Relaxed crystal structures

B3O3N (P63/mmc), relaxed in r2SCAN:
{"group": "P6_3/mmc", "cell": {"a": 4.931, "c": 6.377}, "sites": [["B", "6h", 0.1628, 0.3256, 0.25], ["O", "6h", 0.841, 0.682, 0.25], ["N", "2c", "1/3", "2/3", 0.25]]}
